Relaxed structures: Ag9BS6

One point defect at a time was put into Ag9BS6: B-on-S antisite (site 3 of 6); S vacancy (site 6 of 6); Ag vacancy (site 9 of 9). The perfect cell has 32 atoms. Its lattice was held, and the atoms relaxed.

Ag9BS6 (P1), relaxed in r2SCAN:
32
Lattice="-3.7864 -6.5091 0.0404 3.8134 -2.1077 6.1807 -7.3322 4.3849 6.1436" pbc="T T T"
S -3.68 -4.639 1.952
Ag -2.281 0.913 2.318
Ag -2.153 -2.068 2.559
Ag -1.309 -4.926 2.84
Ag 0.195 -0.343 3.039
S 0.08 -2.767 3.617
S -3.79 -0.533 3.913
Ag -4.271 -4.159 4.296
Ag -5.644 0.51 5.442
Ag -1.964 -5.991 5.481
Ag -1.975 0.251 5.493
B -7.421 -2.784 5.57
B 0.045 -2.776 5.568
Ag -3.678 -2.095 6.145
S -5.26 2.865 6.128
Ag 0.001 -8.596 6.184
S -5.822 -3.725 6.208
S 1.644 -3.717 6.207
S -1.58 -3.636 6.167
S -7.408 -0.988 6.309
S 0.058 -0.98 6.308
S -3.546 -0.246 8.094
Ag -5.933 -1.203 8.501
Ag -4.998 2.21 8.521
Ag -1.318 -4.291 8.56
Ag -5.806 -4.184 8.741
Ag -1.175 -0.533 8.981
Ag -3.458 -2.459 9.221
S -3.573 -4.883 9.8
S -7.443 -2.649 10.095
Ag -4.137 0.234 10.438
Ag -5.628 -1.865 11.675

Ag9BS6 (P1), relaxed in PBEsol:
32
Lattice="-3.7015 -6.3985 -0.0326 3.7803 -2.0335 6.1059 -7.1247 4.3534 6.0223" pbc="T T T"
S -3.544 -4.496 1.806
Ag -5.009 -2.249 2.313
Ag -2.171 0.994 2.253
Ag -2.074 -1.964 2.46
Ag -1.25 -4.8 2.791
Ag 0.242 -0.287 2.995
S 0.079 -2.694 3.552
S -3.717 -0.511 3.789
Ag -3.863 -4.03 4.234
Ag -1.873 0.296 5.236
Ag -1.882 -5.921 5.399
B -7.254 -2.734 5.424
Ag -5.483 0.472 5.374
B 0.049 -2.728 5.482
S -5.66 -3.676 6.023
S -5.186 2.822 6.048
Ag -0.056 -8.343 6.091
S 1.643 -3.67 6.081
S -1.584 -3.571 6.073
Ag -3.658 -1.95 6.065
S -7.277 -0.958 6.186
S 0.027 -0.952 6.244
S -3.366 -0.136 7.886
Ag -5.694 -1.046 8.3
Ag -4.83 2.11 8.394
Ag -5.597 -4.003 8.507
Ag -1.071 -0.441 8.872
Ag -3.281 -2.326 9.043
S -3.444 -4.733 9.6
S -7.24 -2.55 9.837
Ag -3.684 0.329 10.315
Ag -5.395 -1.743 11.284

Ag9BS6 (P1), relaxed in r2SCAN+D3(BJ):
32
Lattice="-3.7367 -6.4636 0.0164 3.7823 -2.0816 6.1224 -7.2267 4.371 6.0713" pbc="T T T"
S -3.627 -4.564 1.881
Ag -2.218 0.956 2.325
Ag -2.11 -2.025 2.507
Ag -1.281 -4.888 2.782
Ag 0.232 -0.326 3.007
S 0.075 -2.754 3.567
S -3.767 -0.536 3.832
Ag -4.001 -4.108 4.304
Ag -1.932 0.282 5.349
Ag -5.544 0.488 5.419
Ag -1.907 -5.97 5.453
B -7.342 -2.765 5.486
B 0.031 -2.76 5.503
Ag -0.065 -8.459 6.137
S -5.754 -3.708 6.111
S 1.619 -3.702 6.129
S -1.608 -3.597 6.09
Ag -3.702 -2.001 6.104
S -5.244 2.861 6.057
S -7.34 -0.979 6.235
S 0.033 -0.974 6.252
S -3.48 -0.188 7.97
Ag -5.809 -1.131 8.43
Ag -4.924 2.122 8.422
Ag -1.288 -4.337 8.456
Ag -5.701 -4.113 8.612
Ag -1.135 -0.512 8.871
Ag -3.359 -2.413 9.112
S -3.516 -4.841 9.672
S -7.357 -2.623 9.937
Ag -3.854 0.269 10.393
Ag -5.523 -1.805 11.454

A neutral B-on-S antisite (site 3 of 6) in Ag9BS6 (P1), 32-atom cell, relaxed in r2SCAN:
32
Lattice="-3.7864 -6.5091 0.0404 3.8134 -2.1077 6.1807 -7.3322 4.3849 6.1436" pbc="T T T"
Ag -3.565 -6.063 0.518
Ag -2.217 0.836 1.912
Ag -5.178 -2.934 2.315
Ag -2.423 -2.759 2.273
B -3.892 -4.783 2.382
Ag -1.584 -5.483 2.558
Ag -0.085 -0.415 3.176
S -0.075 -2.94 3.517
S -3.753 -0.447 3.654
Ag -3.58 -4.052 4.449
Ag -2.024 0.501 5.17
Ag -5.494 0.452 5.344
B -0.094 -2.888 5.462
B -7.388 -2.731 5.541
Ag -1.892 -6.163 5.604
S -5.77 -3.657 6.125
Ag -3.722 -1.769 6.145
S -0.156 -1.02 6.088
S -5.244 2.887 6.108
S -1.697 -3.685 6.238
S 1.557 -3.654 6.168
S -7.334 -0.966 6.38
S -3.637 -0.115 8.206
Ag -5.822 -4.052 8.608
Ag -5.117 2.304 8.612
Ag -6.029 -0.893 8.888
Ag -1.172 -0.488 8.885
Ag -3.487 -2.343 9.197
S -3.588 -4.736 9.769
S -7.333 -2.737 10.274
Ag -3.661 0.627 10.727
Ag -5.399 -1.669 11.713

A neutral B-on-S antisite (site 3 of 6) in Ag9BS6 (P1), 32-atom cell, relaxed in PBEsol:
32
Lattice="-3.7015 -6.3985 -0.0326 3.7803 -2.0335 6.1059 -7.1247 4.3534 6.0223" pbc="T T T"
Ag -3.492 -5.961 0.414
Ag -2.18 0.846 1.876
B -3.765 -4.676 2.246
Ag -5.04 -2.855 2.206
Ag -2.31 -2.673 2.194
Ag -1.507 -5.365 2.432
Ag -0.062 -0.369 3.157
S -0.037 -2.865 3.428
S -3.71 -0.444 3.512
Ag -3.497 -3.998 4.318
Ag -2.035 0.463 5.056
Ag -5.318 0.473 5.238
B -0.058 -2.815 5.36
B -7.19 -2.674 5.398
Ag -1.825 -6.049 5.453
S -5.601 -3.626 5.972
Ag -3.634 -1.78 6.048
S -0.154 -0.969 5.992
S -5.122 2.85 6.03
S -1.646 -3.619 6.115
S 1.609 -3.529 6.054
S -7.108 -0.934 6.256
S -3.472 -0.024 7.946
Ag -5.603 -3.905 8.433
Ag -4.889 2.358 8.513
Ag -5.788 -0.736 8.765
Ag -1.078 -0.34 8.774
Ag -3.321 -2.191 9.033
S -3.417 -4.574 9.569
S -7.053 -2.594 10.062
Ag -3.442 0.664 10.48
Ag -5.14 -1.544 11.522

A neutral B-on-S antisite (site 3 of 6) in Ag9BS6 (P1), 32-atom cell, relaxed in r2SCAN+D3(BJ):
32
Lattice="-3.7367 -6.4636 0.0164 3.7823 -2.0816 6.1224 -7.2267 4.371 6.0713" pbc="T T T"
Ag -3.536 -6.045 0.479
Ag -2.202 0.833 1.904
B -3.831 -4.751 2.326
Ag -5.093 -2.907 2.273
Ag -2.355 -2.712 2.253
Ag -1.552 -5.432 2.51
Ag -0.08 -0.415 3.159
S -0.055 -2.93 3.475
S -3.752 -0.475 3.57
Ag -3.525 -4.042 4.391
Ag -2.054 0.502 5.092
Ag -5.411 0.472 5.282
B -0.08 -2.852 5.41
B -7.285 -2.701 5.466
Ag -1.844 -6.108 5.554
S -5.681 -3.636 6.04
S -0.167 -0.987 6.017
S -5.182 2.878 6.046
S 1.576 -3.595 6.107
Ag -3.681 -1.767 6.059
S -1.671 -3.646 6.185
S -7.225 -0.951 6.315
S -3.562 -0.068 8.05
Ag -5.715 -3.992 8.507
Ag -5.016 2.313 8.535
Ag -5.906 -0.857 8.794
Ag -1.114 -0.415 8.771
Ag -3.379 -2.288 9.064
S -3.509 -4.673 9.648
S -7.206 -2.69 10.156
Ag -3.57 0.62 10.573
Ag -5.299 -1.619 11.602

A neutral S vacancy (site 6 of 6) in Ag9BS6 (P1), 32-atom cell, relaxed in r2SCAN:
31
Lattice="-3.7864 -6.5091 0.0404 3.8134 -2.1077 6.1807 -7.3322 4.3849 6.1436" pbc="T T T"
S -3.82 -4.743 1.936
Ag -2.398 0.893 2.233
Ag -2.217 -2.104 2.378
Ag -5.113 -2.421 2.566
Ag -1.055 -5.173 2.696
Ag -0.019 -0.349 3.147
S -0.047 -2.804 3.563
S -7.422 -2.758 3.807
S -3.788 -0.518 3.962
Ag -3.237 -4.17 4.269
Ag -1.675 -6.396 5.327
B -0.089 -2.857 5.502
Ag -1.889 0.476 5.467
Ag -5.615 0.536 5.686
B -7.465 -2.751 5.775
S 1.462 -3.912 6.052
Ag -3.754 -2.093 6.09
S -1.683 -3.767 6.204
S 0.024 -1.048 6.217
S -7.585 -0.885 6.328
S -5.854 -3.652 6.417
S -5.261 2.894 6.448
Ag -5.741 -1.245 8.079
S -3.38 -0.259 8.154
Ag -5.885 -4.022 9.079
Ag -4.781 2.907 9.08
Ag -1.162 -0.466 9.283
Ag -3.4 -2.443 9.374
Ag -4.419 0.293 10.25
Ag -6.298 -1.771 10.856
Ag -7.139 -4.182 11.868

A neutral S vacancy (site 6 of 6) in Ag9BS6 (P1), 32-atom cell, relaxed in PBEsol:
31
Lattice="-3.7015 -6.3985 -0.0326 3.7803 -2.0335 6.1059 -7.1247 4.3534 6.0223" pbc="T T T"
S -3.657 -4.646 1.802
Ag -2.306 0.904 2.065
Ag -2.109 -2.061 2.328
Ag -4.964 -2.391 2.449
Ag -1.055 -5.031 2.632
Ag -0.024 -0.275 3.21
S 0.025 -2.761 3.467
S -7.206 -2.677 3.671
S -3.687 -0.466 3.82
Ag -3.244 -4.048 4.185
Ag -1.582 -6.212 5.213
B -0.032 -2.81 5.39
Ag -1.874 0.501 5.352
Ag -5.45 0.556 5.543
B -7.256 -2.679 5.623
S 1.528 -3.821 5.955
Ag -3.623 -1.986 5.975
S -1.609 -3.708 6.087
S 0.04 -0.993 6.074
S -7.389 -0.828 6.177
S -5.655 -3.575 6.263
S -5.124 2.859 6.361
Ag -5.577 -1.151 7.946
S -3.214 -0.19 7.902
Ag -5.691 -3.909 8.909
Ag -4.646 2.917 8.935
Ag -1.067 -0.332 9.117
Ag -3.24 -2.321 9.166
Ag -4.151 0.355 10.033
Ag -5.971 -1.709 10.7
Ag -6.959 -4.063 11.689

A neutral S vacancy (site 6 of 6) in Ag9BS6 (P1), 32-atom cell, relaxed in r2SCAN+D3(BJ):
31
Lattice="-3.7367 -6.4636 0.0164 3.7823 -2.0816 6.1224 -7.2267 4.371 6.0713" pbc="T T T"
S -3.714 -4.71 1.857
Ag -2.34 0.906 2.174
Ag -2.167 -2.103 2.392
Ag -5.043 -2.411 2.481
Ag -1.102 -5.13 2.671
Ag -0.013 -0.329 3.162
S 0.012 -2.812 3.502
S -7.31 -2.737 3.711
S -3.742 -0.506 3.88
Ag -3.331 -4.125 4.265
Ag -1.607 -6.299 5.266
B -0.046 -2.842 5.431
Ag -1.871 0.506 5.387
Ag -5.544 0.55 5.593
B -7.359 -2.715 5.669
S 1.515 -3.855 6.017
S -1.634 -3.746 6.124
Ag -3.673 -2.017 6.051
S 0.031 -1.024 6.126
S -7.503 -0.854 6.215
S -5.745 -3.598 6.314
S -5.188 2.877 6.372
Ag -5.712 -1.204 8.047
S -3.333 -0.194 7.989
Ag -5.797 -3.972 8.98
Ag -4.72 2.881 8.989
Ag -1.13 -0.429 9.124
Ag -3.313 -2.4 9.2
Ag -4.269 0.285 10.142
Ag -6.085 -1.791 10.83
Ag -7.091 -4.151 11.788

A neutral Ag vacancy (site 9 of 9) in Ag9BS6 (P1), 32-atom cell, relaxed in r2SCAN:
31
Lattice="-3.7864 -6.5091 0.0404 3.8134 -2.1077 6.1807 -7.3322 4.3849 6.1436" pbc="T T T"
Ag -2.123 1.005 2.048
S -3.412 -4.609 2.062
Ag -2.052 -2.032 2.288
Ag 0.378 -0.384 2.876
S 0.092 -2.77 3.479
S -3.524 -0.435 3.8
Ag -4.408 -4.256 4.242
Ag -1.869 -5.874 5.216
B 0.133 -2.76 5.423
Ag -5.386 0.358 5.395
B -7.422 -2.743 5.457
Ag -2.013 0.295 5.823
S 1.759 -3.694 5.982
Ag -3.6 -2.157 6.04
S -1.462 -3.613 6.127
S -7.405 -0.919 6.118
S 0.187 -0.94 6.13
S -5.235 2.866 6.07
Ag -0.039 -8.314 6.199
S -5.806 -3.621 6.163
S -3.585 -0.293 8.054
Ag -4.92 1.963 8.498
Ag -1.233 -4.125 8.591
Ag -8.023 -0.694 8.592
Ag -5.785 -4.182 8.681
Ag -1.139 -0.65 8.78
Ag -3.562 -2.448 9.164
S -3.524 -4.898 9.689
S -7.395 -2.72 10.009
Ag -3.382 0.365 10.525
Ag -5.5 -1.717 11.317

A neutral Ag vacancy (site 9 of 9) in Ag9BS6 (P1), 32-atom cell, relaxed in PBEsol:
31
Lattice="-3.7015 -6.3985 -0.0326 3.7803 -2.0335 6.1059 -7.1247 4.3534 6.0223" pbc="T T T"
S -3.32 -4.454 1.897
Ag -2.046 1.043 1.985
Ag -1.947 -1.951 2.221
Ag -4.875 -2.007 2.349
Ag 0.416 -0.318 2.798
S 0.125 -2.691 3.409
S -3.403 -0.401 3.699
Ag -4.229 -4.193 4.115
Ag -1.812 -5.741 5.064
Ag -5.223 0.376 5.248
B -7.225 -2.683 5.329
B 0.157 -2.688 5.338
Ag -1.961 0.316 5.724
S 1.777 -3.616 5.879
Ag -3.503 -2.09 5.899
Ag 0.008 -8.148 6.027
S -5.621 -3.553 6.023
S -1.421 -3.54 6.04
S -7.202 -0.87 5.996
S -5.116 2.825 5.999
S 0.207 -0.887 6.056
S -3.488 -0.23 7.881
Ag -7.869 -0.582 8.417
Ag -4.709 2.008 8.391
Ag -5.555 -4.051 8.504
Ag -1.048 -0.535 8.602
Ag -3.359 -2.345 8.995
S -3.354 -4.772 9.501
S -7.138 -2.569 9.769
Ag -3.214 0.407 10.326
Ag -5.276 -1.627 11.081

A neutral Ag vacancy (site 9 of 9) in Ag9BS6 (P1), 32-atom cell, relaxed in r2SCAN+D3(BJ):
31
Lattice="-3.7367 -6.4636 0.0164 3.7823 -2.0816 6.1224 -7.2267 4.371 6.0713" pbc="T T T"
S -3.328 -4.529 1.985
Ag -2.069 1.075 2.049
Ag -2.01 -1.981 2.266
Ag -4.967 -2.051 2.383
Ag 0.413 -0.346 2.842
S 0.092 -2.733 3.441
S -3.475 -0.415 3.737
Ag -4.249 -4.226 4.208
Ag -1.807 -5.831 5.17
Ag -5.299 0.375 5.338
B -7.32 -2.729 5.374
B 0.131 -2.725 5.374
Ag -1.987 0.321 5.744
S 1.752 -3.653 5.921
Ag -3.561 -2.1 5.965
S -7.307 -0.904 6.018
S -5.182 2.86 6.011
Ag -0.024 -8.251 6.119
S -5.714 -3.589 6.085
S -1.456 -3.574 6.067
S 0.184 -0.915 6.083
S -3.591 -0.29 7.948
Ag -4.843 1.959 8.405
Ag -7.848 -0.644 8.483
Ag -5.681 -4.171 8.562
Ag -1.13 -0.643 8.632
Ag -3.492 -2.43 9.072
S -3.451 -4.886 9.559
S -7.281 -2.687 9.856
Ag -3.32 0.365 10.401
Ag -5.427 -1.667 11.181
